Relaxed structures from a DFT study of interstitial K in SiC (P63mc)

They can include metastable forms and reference structures, such as a clean host or a free molecule. Learned potentials proposed many of the starting structures, and made any amorphous part.

A periodic cell (C48KSi48, charge +1), relaxed in r2SCAN:
97
Lattice="0 0 10.0772 9.2335 5.3309 0 0 10.6619 0" pbc="T T T"
C 1.539 2.719 1.831
C 1.539 7.876 1.835
C 7.59 8.055 1.835
C 3.125 10.633 1.831
C 4.72 13.385 1.834
C 9.185 15.963 1.831
C 3.093 5.316 1.886
C 6.16 5.349 1.886
C 4.598 7.988 1.885
C 9.217 10.648 1.886
C 6.151 10.681 1.886
C 7.713 13.321 1.886
Si 9.054 7.208 2.409
Si 1.537 9.567 2.41
Si 3.254 12.539 2.407
Si 7.679 4.433 2.509
Si 1.538 4.457 2.508
Si 4.639 4.468 2.519
Si 3.089 7.072 2.519
Si 6.118 7.112 2.519
Si 4.63 9.763 2.509
Si 7.669 9.8 2.519
Si 6.19 12.444 2.519
Si 9.22 12.403 2.519
K 1.538 0.888 3.409
C 1.538 4.473 4.409
C 4.63 4.453 4.409
C 3.082 7.087 4.41
C 6.136 7.113 4.41
C 4.643 9.756 4.41
C 7.679 9.786 4.41
C 6.172 12.443 4.41
C 9.23 12.419 4.41
C 7.666 15.086 4.41
C 3.195 1.844 4.475
C 9.113 7.175 4.474
C 1.537 9.635 4.474
Si 3.092 5.327 5.037
Si 6.15 5.344 5.037
Si 4.607 7.983 5.038
Si 6.161 10.674 5.037
Si 9.219 10.659 5.038
Si 7.704 13.314 5.037
Si 1.539 2.761 5.115
Si 9.149 5.281 5.114
Si 1.539 7.91 5.081
Si 7.62 8.038 5.08
Si 3.161 10.613 5.115
Si 4.689 13.368 5.08
C 3.083 5.325 6.921
C 6.157 5.337 6.921
C 4.609 7.992 6.921
C 6.154 10.668 6.921
C 9.227 10.656 6.921
C 7.702 13.324 6.92
C 1.539 2.677 6.963
C 1.539 7.964 6.952
C 7.667 8.01 6.952
C 3.089 10.654 6.963
C 4.645 13.342 6.951
C 9.222 15.985 6.963
Si 3.099 3.561 7.564
Si 1.54 6.189 7.562
Si 4.617 6.218 7.556
Si 7.678 6.23 7.565
Si 0.003 8.863 7.565
Si 3.076 8.863 7.565
Si 6.132 8.898 7.562
Si 9.215 8.892 7.564
Si 1.54 11.549 7.562
Si 7.695 11.549 7.556
Si 4.635 11.562 7.565
Si 6.182 14.229 7.563
C 3.096 3.555 9.445
C 1.54 6.184 9.443
C 4.617 6.219 9.45
C 7.686 6.233 9.446
C 0.009 8.869 9.447
C 3.071 8.869 9.446
C 6.127 8.901 9.443
C 9.218 8.885 9.446
C 7.697 11.549 9.45
C 1.541 11.55 9.446
C 4.629 11.564 9.446
C 6.187 14.233 9.444
Si 1.54 2.679 10.042
Si 9.222 5.324 10.041
Si 1.54 7.955 10.034
Si 7.66 8.015 10.033
Si 3.091 10.655 10.042
Si 4.652 13.346 10.032
Si 3.085 5.322 10.075
Si 6.158 5.341 10.074
Si 4.606 7.992 10.074
Si 6.154 10.671 10.074
Si 9.226 10.652 10.074
Si 7.705 13.323 10.074

A periodic cell (C48KSi48, charge -1), relaxed in r2SCAN:
97
Lattice="0 0 10.0772 9.2335 5.3309 0 0 10.6619 0" pbc="T T T"
Si 4.59 2.671 0.017
Si 6.196 5.301 0.002
Si 3.133 5.438 0.046
Si 4.723 7.91 0.026
Si 7.737 8.003 0.019
Si 6.128 10.632 0.002
Si 9.189 10.775 0.043
Si 7.606 13.244 0.027
Si 1.546 3.827 0.436
C 0.029 0.016 1.833
C 3.065 10.681 1.831
C 4.621 2.687 1.904
C 6.179 5.348 1.887
C 1.546 8.008 1.892
C 4.656 8.01 1.902
C 7.707 8.017 1.906
C 6.148 10.679 1.886
C 7.673 13.341 1.902
C 3.15 5.413 1.964
C 9.18 10.746 1.961
C 1.548 2.798 2.055
Si 0.018 1.819 2.535
Si 3.074 1.821 2.535
Si 4.638 4.475 2.548
Si 7.7 4.456 2.496
Si 6.177 7.116 2.542
Si 1.546 9.784 2.497
Si 4.625 9.787 2.495
Si 7.684 9.806 2.547
Si 6.151 12.447 2.54
Si 1.546 4.579 2.619
Si 3.112 7.154 2.553
Si 9.211 12.488 2.553
C 0.004 1.776 4.425
C 4.622 4.445 4.44
C 0.005 7.13 4.44
C 3.086 7.129 4.44
C 6.17 7.105 4.431
C 1.545 9.783 4.385
C 4.638 9.766 4.379
C 7.702 9.776 4.439
C 3.088 12.438 4.426
C 6.155 12.435 4.429
C 7.687 15.097 4.378
C 1.545 4.479 4.501
Si 6.168 5.326 5.047
Si 1.546 8.015 5.048
Si 3.11 10.645 4.992
Si 6.159 10.658 5.046
Si 9.215 15.976 4.992
Si 1.546 2.664 5.08
Si 4.62 2.667 5.059
Si 0.001 5.353 5.082
Si 3.092 5.352 5.083
Si 4.631 8 5.052
Si 7.707 7.998 5.06
Si 7.695 13.332 5.052
C 3.151 10.611 6.831
C 9.177 15.944 6.831
C 6.166 5.316 6.932
C 1.547 7.987 6.915
C 4.631 7.983 6.93
C 7.712 7.994 6.947
C 6.159 10.646 6.931
C 4.615 13.323 6.947
C 7.697 13.316 6.93
C 1.546 2.599 7.006
C 0.001 5.333 6.958
C 3.091 5.33 6.959
Si 1.548 11.337 7.421
Si 7.713 6.205 7.537
Si 4.614 11.535 7.538
Si 0.015 3.557 7.605
Si 3.081 3.553 7.606
Si 1.547 6.232 7.561
Si 4.642 6.213 7.571
Si 0.035 8.872 7.585
Si 3.061 8.87 7.584
Si 6.163 8.868 7.568
Si 7.684 11.548 7.571
Si 6.166 14.2 7.569
C 1.548 10.494 9.005
C 7.766 6.194 9.441
C 1.547 6.251 9.43
C 4.565 11.519 9.441
C 3.135 3.661 9.491
C 4.707 6.192 9.457
C 3.211 8.663 9.465
C 6.189 8.859 9.464
C 9.191 9 9.486
C 7.614 11.531 9.458
C 9.122 13.989 9.468
C 6.143 14.193 9.465
K 1.529 1.739 9.953
Si 3.144 10.394 9.999
Si 9.183 15.72 9.999
Si 1.548 7.969 10.066

A periodic cell (C48KSi48, atomic moments summing to 0.3 μB), relaxed in r2SCAN:
97
Lattice="0 0 10.0772 9.2335 5.3309 0 0 10.6619 0" pbc="T T T"
C 1.536 2.723 1.835
C 1.538 7.873 1.832
C 7.588 8.055 1.832
C 3.127 10.629 1.835
C 4.716 13.383 1.835
C 9.187 15.964 1.835
C 3.092 5.315 1.886
C 6.16 5.347 1.885
C 4.597 7.985 1.885
C 9.216 10.648 1.885
C 6.151 10.68 1.886
C 7.712 13.321 1.885
Si 9.053 7.216 2.42
Si 1.544 9.561 2.42
Si 3.249 12.536 2.414
Si 1.535 4.457 2.513
Si 4.638 4.465 2.521
Si 3.087 7.072 2.522
Si 6.118 7.111 2.519
Si 4.628 9.76 2.513
Si 7.669 9.797 2.522
Si 6.187 12.444 2.521
Si 9.219 12.403 2.519
Si 7.679 15.094 2.511
K 1.535 0.885 3.413
C 7.668 4.426 4.408
C 1.536 4.475 4.411
C 4.632 4.453 4.41
C 3.082 7.082 4.411
C 6.134 7.114 4.408
C 4.644 9.753 4.411
C 7.675 9.789 4.411
C 6.173 12.445 4.41
C 9.229 12.417 4.408
C 3.196 1.844 4.476
C 9.107 7.185 4.471
C 1.543 9.624 4.471
Si 3.094 5.324 5.039
Si 6.155 5.345 5.038
Si 4.606 7.981 5.039
Si 6.158 10.677 5.039
Si 9.216 10.658 5.038
Si 7.707 13.318 5.038
Si 1.536 2.761 5.113
Si 9.155 5.285 5.112
Si 1.538 7.908 5.08
Si 7.619 8.038 5.08
Si 3.16 10.61 5.114
Si 4.69 13.368 5.081
C 3.081 5.321 6.922
C 6.153 5.335 6.921
C 4.607 7.99 6.922
C 6.149 10.668 6.922
C 9.224 10.655 6.922
C 7.698 13.322 6.921
C 1.534 2.675 6.963
C 9.219 5.322 6.962
C 1.538 7.96 6.952
C 7.663 8.012 6.952
C 3.084 10.652 6.964
C 4.64 13.34 6.952
Si 3.095 3.56 7.561
Si 1.54 6.188 7.559
Si 4.616 6.217 7.552
Si 7.679 6.231 7.557
Si 0.003 8.864 7.557
Si 3.075 8.861 7.561
Si 6.13 8.899 7.559
Si 9.212 8.892 7.561
Si 1.537 11.548 7.558
Si 7.694 11.549 7.552
Si 4.631 11.561 7.561
Si 6.18 14.228 7.558
C 3.099 3.557 9.446
C 1.545 6.187 9.442
C 4.623 6.221 9.449
C 7.691 6.235 9.444
C 0.013 8.872 9.444
C 3.077 8.871 9.445
C 6.131 8.904 9.442
C 9.223 8.889 9.445
C 1.545 11.553 9.448
C 4.632 11.565 9.446
C 7.7 11.553 9.449
C 6.19 14.234 9.441
Si 1.542 2.68 10.045
Si 1.542 7.958 10.032
Si 7.664 8.016 10.032
Si 3.093 10.655 10.045
Si 4.653 13.347 10.033
Si 9.227 15.987 10.045
Si 3.089 5.324 10.075
Si 6.163 5.341 10.073
Si 4.61 7.994 10.074
Si 6.156 10.673 10.075
Si 9.229 10.656 10.074
Si 7.708 13.326 10.074

A periodic cell (C48KSi48, charge -1), relaxed in r2SCAN:
97
Lattice="0 0 10.0772 9.2335 5.3309 0 0 10.6619 0" pbc="T T T"
Si 1.531 2.671 0.031
Si 4.636 2.677 0.03
Si 3.09 5.358 0.03
Si 3.073 10.674 0.006
Si 9.232 10.666 0.008
C 7.612 8.032 1.781
C 9.216 15.916 1.781
C 4.618 2.669 1.907
C 3.071 5.345 1.907
C 6.144 5.335 1.865
C 1.517 8 1.88
C 4.595 8.004 1.876
C 3.067 10.676 1.894
C 6.14 10.658 1.877
C 9.229 10.659 1.895
C 7.681 13.32 1.876
C 1.472 2.637 1.958
Si 9.033 7.001 2.373
Si 4.622 4.457 2.51
Si 7.663 4.457 2.531
Si 3.057 7.131 2.52
Si 6.144 7.09 2.531
Si 1.517 9.784 2.487
Si 4.598 9.772 2.515
Si 7.681 9.761 2.487
Si 6.157 12.425 2.52
Si 9.213 12.438 2.516
Si 3.072 1.79 2.554
Si 1.537 4.447 2.554
C 8.32 6.589 3.971
C 4.643 4.468 4.38
C 1.615 4.559 4.438
C 5.898 7.118 4.412
C 3.009 7.184 4.405
C 7.702 9.715 4.388
C 1.485 9.824 4.389
C 4.582 9.794 4.41
C 6.181 12.358 4.406
C 9.225 12.415 4.411
C 3.207 12.462 4.437
C 7.564 14.893 4.412
K 0.755 2.229 4.86
Si 0.023 5.314 5.045
Si 6.136 5.33 5.009
Si 7.434 7.92 4.951
Si 1.493 8.023 5.027
Si 4.493 8.053 5.05
Si 6.149 10.624 5.025
Si 3.065 10.705 5.044
Si 9.03 15.819 4.952
Si 3.148 5.448 5.065
Si 7.674 13.209 5.05
Si 4.746 13.345 5.064
Si 2.552 3.259 5.465
C 0.001 0.036 6.86
C 0.016 5.347 6.931
C 6.163 5.345 6.915
C 1.54 8.025 6.912
C 4.61 8.038 6.923
C 7.719 7.994 6.859
C 3.09 10.683 6.931
C 6.173 10.663 6.909
C 7.719 13.316 6.924
C 3.112 5.428 6.985
C 4.709 13.323 6.984
C 1.648 2.738 7.078
Si 7.701 6.232 7.523
Si 0.008 8.899 7.52
Si 6.164 8.9 7.517
Si 1.568 0.93 7.556
Si 0.042 3.574 7.557
Si 1.556 6.258 7.573
Si 4.643 6.276 7.574
Si 3.076 8.906 7.564
Si 4.651 11.559 7.571
Si 7.703 11.554 7.564
Si 6.21 14.224 7.574
Si 3.187 3.627 7.652
C 7.701 6.232 9.412
C 6.14 8.901 9.4
C 9.232 14.207 9.404
C 1.537 0.895 9.45
C 3.106 3.581 9.531
C 6.172 3.571 9.463
C 1.538 6.228 9.466
C 4.632 6.24 9.463
C 3.068 8.898 9.454
C 9.229 8.895 9.451
C 7.692 11.549 9.454
C 4.616 11.561 9.464
Si 7.663 8.018 10.017
Si 9.228 15.969 10.017
Si 6.168 5.348 10.073
Si 1.53 8.007 10.071
Si 4.613 8.014 10.074
Si 6.15 10.661 10.069
Si 7.698 13.33 10.074

A periodic cell (C48KSi48, atomic moments summing to 0.5 μB), relaxed in r2SCAN:
97
Lattice="0 0 10.0772 9.2335 5.3309 0 0 10.6619 0" pbc="T T T"
Si 1.522 2.666 0.04
Si 3.089 5.363 0.038
Si 3.071 10.674 0.007
Si 9.232 10.666 0.008
Si 4.643 13.335 0.038
C 7.611 8.032 1.782
C 9.213 15.919 1.781
C 0.001 5.328 1.9
C 3.071 5.347 1.913
C 6.139 5.332 1.872
C 1.518 8 1.877
C 4.594 8.004 1.873
C 3.065 10.678 1.899
C 6.139 10.656 1.878
C 4.619 13.327 1.913
C 7.681 13.32 1.874
C 1.47 2.635 1.966
Si 9.028 7.001 2.374
Si 4.615 4.451 2.509
Si 7.664 4.453 2.525
Si 3.057 7.137 2.511
Si 6.139 7.093 2.524
Si 1.512 9.784 2.484
Si 4.599 9.771 2.513
Si 7.682 9.761 2.484
Si 6.162 12.422 2.511
Si 9.214 12.441 2.514
Si 3.072 1.791 2.55
Si 1.54 4.445 2.551
C 8.332 6.597 3.98
C 4.614 4.451 4.4
C 1.632 4.563 4.447
C 5.9 7.112 4.409
C 3.014 7.203 4.398
C 7.706 9.712 4.388
C 1.483 9.829 4.389
C 4.586 9.798 4.41
C 6.2 12.35 4.398
C 9.23 12.416 4.41
C 3.221 12.473 4.446
C 7.56 14.897 4.41
K 0.772 2.233 4.856
Si 0.02 5.316 5.046
Si 6.131 5.327 5.014
Si 3.14 5.491 5.043
Si 7.438 7.916 4.951
Si 1.494 8.031 5.026
Si 4.5 8.058 5.049
Si 6.155 10.619 5.026
Si 3.066 10.701 5.047
Si 7.681 13.212 5.049
Si 4.779 13.315 5.043
Si 9.027 15.825 4.951
Si 2.548 3.256 5.452
C 0.004 0.038 6.859
C 0.013 5.347 6.928
C 6.165 5.346 6.911
C 1.54 8.02 6.911
C 4.605 8.032 6.925
C 7.721 7.996 6.859
C 3.089 10.68 6.929
C 6.169 10.666 6.911
C 7.71 13.315 6.925
C 3.108 5.396 6.963
C 4.68 13.336 6.963
C 1.673 2.753 7.072
Si 7.702 6.233 7.525
Si 0.007 8.899 7.526
Si 6.163 8.898 7.526
Si 1.573 0.925 7.556
Si 0.04 3.58 7.556
Si 1.548 6.251 7.57
Si 4.645 6.265 7.569
Si 3.073 8.908 7.568
Si 4.64 11.557 7.57
Si 7.704 11.55 7.568
Si 6.201 14.233 7.569
Si 3.183 3.624 7.71
C 1.535 0.898 9.448
C 7.697 6.231 9.414
C 6.138 8.901 9.403
C 9.231 8.892 9.448
C 9.23 14.208 9.403
C 6.168 3.568 9.458
C 1.542 6.226 9.463
C 4.626 6.238 9.458
C 3.066 8.898 9.455
C 7.693 11.549 9.455
C 4.615 11.563 9.463
C 3.105 3.578 9.559
Si 7.661 8.017 10.018
Si 9.225 15.969 10.018
Si 6.164 5.346 10.072
Si 1.526 8.008 10.07
Si 4.612 8.014 10.072
Si 6.151 10.661 10.07
Si 7.699 13.329 10.072

A periodic cell (C92KSi92, charge +1), relaxed in r2SCAN:
185
Lattice="1.5389 7.9964 10.0772 10.7724 7.9964 0 -9.2335 10.6619 0" pbc="T T T"
Si -3.082 5.335 0.001
Si -0.007 5.329 0.004
Si 3.082 5.33 0.004
Si 6.161 5.341 0.001
Si -4.616 7.995 0.002
Si -1.542 7.994 0.007
Si 1.537 7.987 0.011
Si 4.616 7.995 0.006
Si -3.076 10.664 0.003
Si -0.002 10.657 0.006
Si 3.075 10.656 0.004
Si -1.533 13.331 0.004
Si 4.623 13.32 0.001
C 1.538 2.722 1.837
C -6.107 10.635 1.836
C 9.124 10.725 1.833
C -4.507 13.39 1.837
C 3.078 15.866 1.833
C 1.49 18.629 1.834
C -0.013 5.338 1.894
C 3.09 5.338 1.894
C -4.62 7.988 1.892
C -1.546 7.997 1.893
C 1.536 7.992 1.896
C 4.615 7.998 1.892
C 7.686 8.005 1.889
C -3.068 10.666 1.893
C -0.001 10.653 1.89
C 3.07 10.655 1.889
C 6.134 10.66 1.886
C -1.516 13.328 1.89
C 1.538 13.302 1.885
C 4.621 13.304 1.888
C 7.679 13.34 1.889
C -3.059 16.012 1.889
C 0.004 15.981 1.89
Si 10.587 9.878 2.409
Si -5.973 12.546 2.412
Si 3.077 17.555 2.411
Si -1.566 4.481 2.523
Si 1.538 4.47 2.511
Si -3.082 7.111 2.523
Si -0.006 7.114 2.524
Si 3.079 7.114 2.524
Si 6.154 7.119 2.523
Si -4.596 9.761 2.512
Si -1.534 9.77 2.523
Si 1.536 9.769 2.521
Si 4.603 9.772 2.52
Si 7.647 9.775 2.521
Si -3.029 12.439 2.523
Si 0.009 12.424 2.52
Si 3.078 12.425 2.52
Si 6.153 12.43 2.52
Si -4.588 15.145 2.524
Si -1.533 15.102 2.522
Si 1.52 15.058 2.521
Si 4.636 15.06 2.522
Si -0.022 17.756 2.51
K 3.078 19.543 3.414
C 1.537 4.482 4.413
C -0.008 7.116 4.416
C 3.078 7.115 4.415
C -4.587 9.754 4.414
C -1.534 9.771 4.414
C 1.536 9.77 4.414
C 4.607 9.774 4.414
C 7.668 9.779 4.414
C -3.049 12.441 4.415
C 0.006 12.429 4.414
C 3.078 12.43 4.414
C 6.153 12.433 4.415
C 9.214 12.458 4.416
C -4.596 15.125 4.416
C -1.538 15.099 4.414
C 1.53 15.074 4.415
C 4.623 15.076 4.416
C 7.691 15.104 4.415
C -0.033 17.75 4.413
C -3.082 17.778 4.416
C -6.035 12.509 4.476
C 3.076 17.628 4.476
C 1.416 20.505 4.472
Si -0.015 5.349 5.039
Si -1.545 7.999 5.038
Si 1.535 7.998 5.036
Si 4.613 8.002 5.037
Si -3.06 10.662 5.039
Si 0.001 10.656 5.036
Si 3.072 10.656 5.038
Si 6.137 10.663 5.04
Si -1.52 13.326 5.041
Si 1.538 13.306 5.043
Si 4.617 13.308 5.043
Si 7.68 13.337 5.042
Si -6.143 16.009 5.037
Si -3.063 16.007 5.042
Si -0.004 15.974 5.044
Si 6.158 15.976 5.043
Si -1.557 18.664 5.041
Si 9.157 10.705 5.084
Si -4.537 13.37 5.083
Si 3.076 15.902 5.088
Si 1.452 18.607 5.117
Si 4.702 18.608 5.118
Si 3.075 21.423 5.113
C 1.535 7.993 6.923
C -3.078 10.661 6.923
C -0.005 10.66 6.921
C 3.073 10.659 6.925
C 6.153 10.664 6.926
C -1.533 13.33 6.927
C 1.538 13.32 6.93
C 4.615 13.322 6.931
C 7.689 13.334 6.928
C 10.765 13.328 6.925
C -6.151 15.99 6.922
C -3.068 15.997 6.928
C 0.002 15.989 6.932
C 6.151 15.989 6.93
C 9.227 15.994 6.923
C -4.617 18.659 6.924
C -1.539 18.662 6.927
C -4.59 13.336 6.955
C 3.076 15.965 6.964
C 1.528 18.65 6.967
C 4.626 18.65 6.967
C -0.019 21.335 6.957
C 3.076 21.332 6.961
Si -0.007 8.884 7.546
Si -1.544 11.554 7.548
Si -7.696 16.877 7.545
Si -4.61 16.88 7.549
Si 3.075 8.882 7.552
Si 1.532 11.547 7.551
Si 4.614 11.548 7.552
Si 7.686 11.564 7.565
Si -3.06 14.225 7.574
Si 0.003 14.211 7.563
Si 3.076 14.195 7.58
Si 6.152 14.214 7.563
Si 9.229 14.221 7.559
Si -1.535 16.885 7.563
Si 1.537 16.861 7.582
Si 4.616 16.861 7.581
Si 7.691 16.881 7.558
Si -3.078 19.55 7.551
Si 3.077 19.543 7.572
Si -0.015 19.554 7.579
Si 6.171 19.551 7.576
Si 1.526 22.223 7.575
Si 4.634 22.212 7.563
C 3.076 8.883 9.445
C -1.56 11.561 9.435
C 1.525 11.553 9.442
C 4.626 11.553 9.443
C -4.616 16.87 9.44
C 10.761 16.888 9.437
C -3.068 19.555 9.442
C -1.524 22.228 9.445
C 4.622 22.19 9.441
C 3.08 24.864 9.437
C -3.074 14.22 9.461
C -0.002 14.216 9.457
C 3.077 14.204 9.469
C 6.156 14.216 9.457
C 9.237 14.22 9.454
C -1.539 16.884 9.458
C 1.537 16.874 9.467
C 4.614 16.874 9.466
C 7.69 16.881 9.452
C -0.001 19.55 9.464
C 3.075 19.54 9.456
C 6.155 19.543 9.46
C 1.541 22.212 9.46
Si 1.525 7.988 10.039
Si -0.031 10.676 10.026
Si 3.075 10.674 10.043
Si -4.605 18.652 10.042
Si -3.051 21.341 10.032
Si 4.618 23.957 10.027
Si 9.229 15.997 10.074
Si 7.687 18.656 10.076
Si 3.078 21.315 10.076
Si 1.54 23.987 10.076

A periodic cell (C92KSi92, charge -1), relaxed in r2SCAN:
185
Lattice="1.5389 7.9964 10.0772 10.7724 7.9964 0 -9.2335 10.6619 0" pbc="T T T"
Si -1.529 2.658 0.009
Si 1.543 2.665 0.01
Si 1.537 7.996 0.002
Si 4.609 7.994 0.004
Si -6.152 10.666 0.003
Si 3.103 10.666 0.027
Si 6.162 10.66 0.007
Si -1.537 13.319 -0.001
Si 1.557 13.341 0.021
Si 4.632 13.338 0.019
Si 3.083 16.008 0.014
Si 1.518 18.646 0.044
C 7.612 8.027 1.786
C -0.012 15.907 1.79
C 1.548 2.661 1.894
C -0.004 5.329 1.886
C 3.07 5.331 1.882
C -4.618 7.992 1.885
C -1.546 7.993 1.881
C 1.525 7.996 1.887
C 4.601 7.989 1.885
C -3.076 10.65 1.875
C -6.151 10.665 1.89
C 0.002 10.66 1.883
C 3.087 10.658 1.908
C 6.154 10.659 1.892
C 9.246 10.653 1.897
C -4.604 13.324 1.863
C -1.547 13.314 1.881
C 1.543 13.331 1.905
C 4.621 13.33 1.902
C 7.698 13.323 1.885
C -3.103 15.977 1.872
C 3.079 16.006 1.903
C 1.479 18.621 1.966
Si -0.201 17.654 2.377
Si -1.538 4.433 2.52
Si 1.54 4.446 2.523
Si -3.081 7.103 2.517
Si -0.01 7.106 2.518
Si 3.063 7.112 2.517
Si 6.147 7.074 2.532
Si -4.607 9.766 2.521
Si -1.535 9.77 2.513
Si 1.538 9.773 2.519
Si 4.617 9.759 2.526
Si 7.695 9.758 2.491
Si -6.129 12.446 2.512
Si -3.075 12.423 2.511
Si -0.007 12.44 2.516
Si 3.079 12.439 2.526
Si 6.157 12.433 2.519
Si -4.629 15.095 2.509
Si -1.571 15.109 2.529
Si 1.528 15.113 2.5
Si 4.612 15.106 2.525
Si 10.788 9.766 2.556
Si 3.084 17.782 2.557
C -0.913 17.246 3.967
C 1.555 4.499 4.411
C -0.032 7.104 4.411
C 2.999 7.125 4.41
C -4.552 9.738 4.41
C 7.708 9.713 4.39
C -1.515 9.762 4.409
C 1.541 9.771 4.415
C 4.604 9.786 4.421
C -3.099 12.366 4.409
C 0.004 12.422 4.415
C 3.068 12.45 4.419
C 6.159 12.425 4.412
C 9.23 12.424 4.413
C -6.074 12.472 4.381
C -1.69 14.893 4.413
C -4.657 15.091 4.406
C 1.492 15.149 4.399
C 4.604 15.094 4.417
C 7.687 15.089 4.41
C -3.338 17.751 4.416
C 3.231 17.782 4.439
C 1.632 20.549 4.436
K 0.753 18.199 4.865
Si -0.004 5.33 5.037
Si -1.552 7.991 5.035
Si 1.494 7.997 5.038
Si -3.052 10.625 5.038
Si 6.167 10.645 5.029
Si 9.263 10.643 5.039
Si 0.014 10.653 5.038
Si 3.07 10.673 5.041
Si -4.587 13.328 5.038
Si 1.529 13.346 5.031
Si 4.616 13.321 5.038
Si 7.696 13.315 5.033
Si -0.215 15.809 4.952
Si -6.16 16.023 5.038
Si -3.138 15.965 5.019
Si 3.081 16.018 5.049
Si 6.151 15.974 5.036
Si -1.806 18.569 4.95
Si 4.483 8.022 5.058
Si -1.582 13.204 5.055
Si 4.759 18.691 5.079
Si 3.189 21.415 5.076
Si 2.546 19.233 5.463
C 1.532 8.001 6.928
C -3.039 10.662 6.926
C 0.017 10.66 6.929
C 3.081 10.665 6.932
C 6.171 10.66 6.916
C -4.594 13.336 6.938
C -1.529 13.309 6.94
C 1.545 13.338 6.92
C 4.621 13.323 6.925
C 7.697 13.321 6.916
C 10.774 13.336 6.923
C -6.137 16.025 6.928
C -3.08 15.994 6.917
C -0.004 16.017 6.863
C 3.095 16.002 6.935
C 6.162 15.978 6.918
C 9.23 15.996 6.923
C -1.519 18.642 6.86
C -4.634 18.679 6.942
C 0.021 21.323 6.92
C 4.732 18.647 6.993
C 3.137 21.418 6.987
C 1.657 18.721 7.081
Si 7.711 11.546 7.548
Si 0.006 14.228 7.538
Si 9.231 14.216 7.543
Si -1.538 16.881 7.533
Si 7.687 16.885 7.545
Si -3.065 19.546 7.535
Si 0.002 8.884 7.561
Si 3.063 8.89 7.58
Si -1.515 11.541 7.573
Si 4.625 11.547 7.554
Si 1.546 11.557 7.559
Si -3.062 14.219 7.559
Si 3.085 14.221 7.556
Si 6.162 14.209 7.552
Si -7.689 16.888 7.559
Si -4.609 16.9 7.557
Si 1.566 16.906 7.56
Si 4.65 16.886 7.577
Si 0.038 19.553 7.556
Si 3.213 19.619 7.64
Si 6.217 19.552 7.59
Si 1.565 22.222 7.558
Si 4.656 22.261 7.589
C 4.622 11.545 9.447
C 0.006 14.222 9.439
C 3.081 14.215 9.45
C 6.155 14.214 9.444
C 9.227 14.211 9.428
C -1.535 16.881 9.434
C 7.667 16.892 9.422
C -3.07 19.543 9.434
C 0 19.542 9.446
C -1.53 22.21 9.437
C 1.543 22.183 9.432
C 3.061 8.88 9.48
C -1.526 11.544 9.464
C 1.544 11.551 9.454
C -3.065 14.22 9.456
C -4.611 16.889 9.454
C 1.54 16.878 9.452
C 4.613 16.883 9.466
C 10.767 16.877 9.454
C 3.126 19.569 9.517
C 6.18 19.563 9.479
C 4.641 22.231 9.481
C 3.076 24.875 9.454
Si 9.196 16.003 10.023
Si 1.533 23.952 10.027
Si -1.53 13.327 10.074
Si 1.542 13.329 10.074
Si 4.619 13.325 10.073
Si 7.691 13.322 10.068
Si -3.073 15.996 10.073
Si 0.001 15.996 10.07
Si -1.533 18.654 10.067
Si 1.557 18.666 10.068
Si -3.065 21.322 10.061
